Relaxed structures: Cmcm TiSi2(021) on R-3m Ca2AsI(0001)

5 cells of TiSi2(021) on 8 of Ca2AsI(0001), with [51-2] along [1-540]; the film is strained by −0.7% and −0.8% in the plane and +0.5% along its normal. The learned potential PET-MAD placed the film on the substrate, for up to three pairs of terminations. DFT then relaxed up to 6 Å on each side of the interface, with the rest of the substrate held and the rest of the film rigid, and the same atoms of each slab alone.

The interface (24 As, 48 Ca, 24 I, 80 Si and 40 Ti atoms), relaxed in r2SCAN+rVV10:
216
Lattice="-10.9299 3.7862 0 -2.186 -11.3587 0 0 0 48" pbc="T T F"
I -4.5 -10.173 6.642
I -6.686 -6.387 6.642
I -8.872 -2.601 6.642
I -11.058 1.185 6.642
Ca -4.523 -7.662 8.655
Ca -6.709 -3.876 8.655
Ca -8.895 -0.089 8.655
Ca -0.151 -0.089 8.655
Ca -8.629 -7.511 8.847
Ca -10.815 -3.725 8.847
Ca -2.071 -3.725 8.847
Ca -4.257 0.061 8.847
As -2.188 -8.838 10.075
As -4.374 -5.052 10.075
As -6.56 -1.265 10.075
As -8.746 2.521 10.075
As -6.562 -8.841 10.334
As -8.748 -5.055 10.334
As -10.934 -1.269 10.334
As -2.19 -1.269 10.334
Ca -10.988 -6.346 11.6
Ca -2.244 -6.346 11.6
Ca -4.43 -2.56 11.6
Ca -6.616 1.227 11.6
Ca -4.321 -10.07 11.683
Ca -6.507 -6.284 11.683
Ca -8.693 -2.498 11.683
Ca -10.879 1.288 11.683
I -8.744 -7.572 13.892
I -4.372 -7.572 13.892
I -10.93 -3.786 13.892
I -6.558 -3.786 13.892
I -2.186 -3.786 13.892
I -8.744 0 13.892
I -4.372 0 13.892
I 0 0 13.892
Ca -6.558 -8.834 16.151
Ca -2.186 -8.834 16.151
Ca -8.744 -5.048 16.151
Ca -4.372 -5.048 16.151
Ca -10.93 -1.262 16.151
Ca -6.558 -1.262 16.151
Ca -2.186 -1.262 16.151
Ca -8.744 2.524 16.151
As -4.372 -10.097 17.594
As -10.93 -6.31 17.594
As -6.558 -6.31 17.594
As -2.186 -6.31 17.594
As -8.744 -2.524 17.594
As -4.372 -2.524 17.594
As -10.93 1.262 17.594
As -6.558 1.262 17.594
Ca -8.744 -7.572 19.037
Ca -4.372 -7.572 19.037
Ca -10.93 -3.786 19.037
Ca -6.558 -3.786 19.037
Ca -2.186 -3.786 19.037
Ca -8.744 0 19.037
Ca -4.372 0 19.037
Ca 0 0 19.037
I -6.558 -8.834 21.296
I -2.186 -8.834 21.296
I -8.744 -5.048 21.296
I -4.372 -5.048 21.296
I -10.93 -1.262 21.296
I -6.558 -1.262 21.296
I -2.186 -1.262 21.296
I -8.744 2.524 21.296
Ca -10.952 -6.473 23.441
Ca -2.339 -6.246 23.441
Ca -8.646 -2.466 23.425
Ca -6.554 -6.322 23.587
Ca -4.381 -2.452 23.62
Ca -6.502 1.221 23.62
Ca -10.94 1.273 23.587
Ca -4.38 -10.099 23.657
As -10.966 -3.805 24.553
As -8.751 -7.642 25.007
As -4.386 -7.528 25.047
As -2.251 -3.754 25.007
As -6.558 -3.742 24.98
As -8.707 -0.02 24.981
As -10.9 3.755 25.047
As -4.364 0.007 25.175
Ca -8.934 -5.006 26.078
Ca -10.991 -1.444 26.078
Ca -2.021 -8.738 26.225
Ca -4.401 -4.983 26.542
Ca -8.704 2.468 26.542
Ca -6.511 -8.837 26.637
Ca -6.555 -1.259 26.638
Ca -2.167 -1.216 26.637
I -7.039 -6.055 28.119
I -9.021 -2.681 28.077
I -10.953 0.722 28.119
I -3.808 -9.767 28.378
Si -12.078 -4.444 29.171
Si -11.41 -7.949 29.627
Si -3.849 -5.9 29.628
Si -5.627 -2.795 29.595
Si -7.424 0.316 29.595
Si -6.831 -9.458 29.989
Si -2.866 -1.18 29.989
Si -8.539 -6.493 30.304
Si -1.153 -4.143 30.303
Si -10.304 -3.421 30.363
Ti -4.554 -8.192 30.718
Ti -7.989 -2.084 30.721
Ti -0.631 0.158 30.718
Ti -6.229 -5.159 30.758
Ti -9.772 0.977 30.758
Ti -9.203 -8.848 31.001
Ti -1.722 -6.485 31.017
Ti -10.853 -5.815 31.017
Ti -3.524 -3.54 31.002
Ti -5.277 -0.518 30.987
Si -3.069 0.757 31.495
Si -6.893 -7.61 31.573
Si -8.572 -4.481 31.596
Si -1.296 -2.159 31.572
Si -10.356 -1.39 31.596
Si -2.383 -8.944 31.754
Si -4.19 -5.971 31.942
Si -5.939 -2.924 31.933
Si -7.691 0.111 31.933
Si -9.455 3.149 31.941
Si -9.712 -7.142 32.832
Si -2.301 -4.834 32.832
Si -11.474 -4.096 32.822
Si -4.033 -1.807 32.806
Si -5.77 1.203 32.806
Si -5.28 -8.64 33.176
Si -7.019 -5.601 33.206
Si -8.777 -2.539 33.203
Si -1.382 -0.246 33.176
Si -10.55 0.515 33.205
Ti -3.048 -7.335 33.801
Ti -12.252 -6.539 33.801
Ti -4.814 -4.292 33.837
Ti -6.567 -1.263 33.842
Ti -8.313 1.769 33.837
Ti -7.679 -7.977 34.135
Ti -9.424 -4.937 34.133
Ti -2.008 -2.655 34.135
Ti -11.178 -1.899 34.133
Ti -3.759 0.359 34.132
Si -3.714 -9.712 34.742
Si -5.449 -6.699 34.753
Si -7.201 -3.658 34.753
Si -8.958 -0.615 34.753
Si -10.716 2.423 34.753
Si -10.208 -7.405 35.14
Si -2.776 -5.133 35.14
Si -11.957 -4.376 35.14
Si -4.524 -2.104 35.14
Si -6.273 0.925 35.14
Si -6.547 -9.327 35.987
Si -8.295 -6.298 35.987
Si -0.863 -4.026 35.987
Si -10.044 -3.269 35.987
Si -2.612 -0.997 35.987
Si -2.109 -10.804 36.35
Si -3.858 -7.775 36.35
Si -5.606 -4.746 36.35
Si -7.355 -1.717 36.35
Si -9.104 1.312 36.35
Ti -9.087 -8.777 36.973
Ti -1.654 -6.505 36.973
Ti -10.835 -5.748 36.973
Ti -3.403 -3.476 36.973
Ti -5.152 -0.447 36.973
Ti -4.502 -10.168 37.241
Ti -6.251 -7.139 37.241
Ti -7.999 -4.11 37.241
Ti -0.567 -1.838 37.241
Ti -9.748 -1.081 37.241
Si -2.301 -8.898 37.915
Si -4.049 -5.869 37.915
Si -5.798 -2.84 37.915
Si -7.547 0.189 37.915
Si -9.296 3.218 37.915
Si -7.104 -9.65 38.314
Si -8.853 -6.621 38.314
Si -1.421 -4.35 38.314
Si -10.602 -3.592 38.314
Si -3.17 -1.321 38.314
Si -5.178 -8.539 39.116
Si -6.926 -5.51 39.116
Si -8.675 -2.481 39.116
Si -1.243 -0.209 39.116
Si -10.424 0.548 39.116
Si -2.422 -6.949 39.541
Si -11.603 -6.192 39.541
Si -4.171 -3.92 39.541
Si -5.92 -0.891 39.541
Si -7.669 2.138 39.541
Ti -7.63 -7.937 40.142
Ti -9.379 -4.908 40.142
Ti -1.947 -2.636 40.142
Ti -11.128 -1.879 40.142
Ti -3.696 0.393 40.142
Ti -3.1 -9.36 40.375
Ti -4.849 -6.331 40.375
Ti -6.598 -3.302 40.375
Ti -8.347 -0.273 40.375
Ti -10.095 2.756 40.375
Si -10.109 -7.348 41.072
Si -2.676 -5.076 41.072
Si -11.857 -4.319 41.072
Si -4.425 -2.047 41.072
Si -6.174 0.982 41.072
Si -5.367 -8.647 41.427
Si -7.116 -5.618 41.427
Si -8.865 -2.589 41.427
Si -1.432 -0.317 41.427
Si -10.613 0.44 41.427

The strained slab of Cmcm TiSi2(021) alone (80 Si and 40 Ti atoms), relaxed in r2SCAN+rVV10:
120
Lattice="-10.9299 3.7862 0 -2.186 -11.3587 0 0 0 25.6" pbc="T T F"
Si -2.249 -8.865 6.913
Si -11.43 -8.108 6.913
Si -3.998 -5.836 6.913
Si -5.747 -2.807 6.913
Si -7.495 0.222 6.913
Si -6.723 -9.429 7.209
Si -8.472 -6.4 7.209
Si -1.039 -4.128 7.209
Si -10.22 -3.371 7.209
Si -2.788 -1.099 7.209
Ti -4.55 -8.174 7.947
Ti -6.298 -5.145 7.947
Ti -8.047 -2.116 7.947
Ti -0.615 0.156 7.947
Ti -9.796 0.913 7.947
Ti -9.219 -8.85 8.219
Ti -1.786 -6.579 8.219
Ti -10.968 -5.821 8.219
Ti -3.535 -3.55 8.219
Ti -5.284 -0.521 8.219
Si -6.988 -7.562 8.751
Si -8.736 -4.533 8.751
Si -1.304 -2.262 8.751
Si -10.485 -1.504 8.751
Si -3.053 0.767 8.751
Si -2.464 -8.989 9.218
Si -4.213 -5.96 9.218
Si -5.961 -2.931 9.218
Si -7.71 0.098 9.218
Si -9.459 3.127 9.218
Si -9.726 -7.124 10.035
Si -2.293 -4.852 10.035
Si -11.474 -4.095 10.035
Si -4.042 -1.823 10.035
Si -5.791 1.206 10.035
Si -5.351 -8.637 10.414
Si -7.1 -5.608 10.414
Si -8.849 -2.579 10.414
Si -1.417 -0.307 10.414
Si -10.598 0.45 10.414
Ti -3.121 -7.35 11.086
Ti -12.302 -6.593 11.086
Ti -4.87 -4.321 11.086
Ti -6.619 -1.292 11.086
Ti -8.368 1.737 11.086
Ti -7.736 -7.994 11.378
Ti -9.485 -4.965 11.378
Ti -2.053 -2.694 11.378
Ti -11.234 -1.936 11.378
Ti -3.802 0.335 11.378
Si -3.776 -9.747 11.986
Si -5.525 -6.718 11.986
Si -7.274 -3.689 11.986
Si -9.023 -0.66 11.986
Si -10.771 2.369 11.986
Si -10.257 -7.432 12.38
Si -2.825 -5.16 12.38
Si -12.006 -4.403 12.38
Si -4.573 -2.131 12.38
Si -6.322 0.898 12.38
Si -6.596 -9.353 13.227
Si -8.345 -6.324 13.227
Si -0.912 -4.053 13.227
Si -10.093 -3.295 13.227
Si -2.661 -1.024 13.227
Si -2.158 -10.831 13.59
Si -3.907 -7.802 13.59
Si -5.656 -4.773 13.59
Si -7.404 -1.744 13.59
Si -9.153 1.285 13.59
Ti -9.136 -8.804 14.213
Ti -1.704 -6.532 14.213
Ti -10.885 -5.775 14.213
Ti -3.452 -3.503 14.213
Ti -5.201 -0.474 14.213
Ti -4.551 -10.194 14.481
Ti -6.3 -7.165 14.481
Ti -8.049 -4.136 14.481
Ti -0.616 -1.865 14.481
Ti -9.797 -1.107 14.481
Si -2.35 -8.925 15.155
Si -4.098 -5.896 15.155
Si -5.847 -2.867 15.155
Si -7.596 0.162 15.155
Si -9.345 3.191 15.155
Si -8.902 -6.648 15.554
Si -1.47 -4.376 15.554
Si -10.651 -3.619 15.554
Si -3.219 -1.347 15.554
Si -4.968 1.682 15.554
Si -5.227 -8.566 16.356
Si -6.976 -5.537 16.356
Si -8.724 -2.508 16.356
Si -1.292 -0.236 16.356
Si -10.473 0.521 16.356
Si -2.471 -6.976 16.781
Si -11.652 -6.218 16.781
Si -4.22 -3.946 16.781
Si -5.969 -0.917 16.781
Si -7.718 2.111 16.781
Ti -7.679 -7.964 17.382
Ti -9.428 -4.935 17.382
Ti -1.996 -2.663 17.382
Ti -11.177 -1.906 17.382
Ti -3.745 0.366 17.382
Ti -3.149 -9.387 17.615
Ti -4.898 -6.358 17.615
Ti -6.647 -3.329 17.615
Ti -8.396 -0.3 17.615
Ti -10.145 2.729 17.615
Si -10.158 -7.375 18.311
Si -2.725 -5.103 18.311
Si -11.907 -4.346 18.311
Si -4.474 -2.074 18.311
Si -6.223 0.955 18.311
Si -5.416 -8.674 18.667
Si -7.165 -5.645 18.667
Si -8.914 -2.616 18.667
Si -1.482 -0.344 18.667
Si -10.663 0.413 18.667
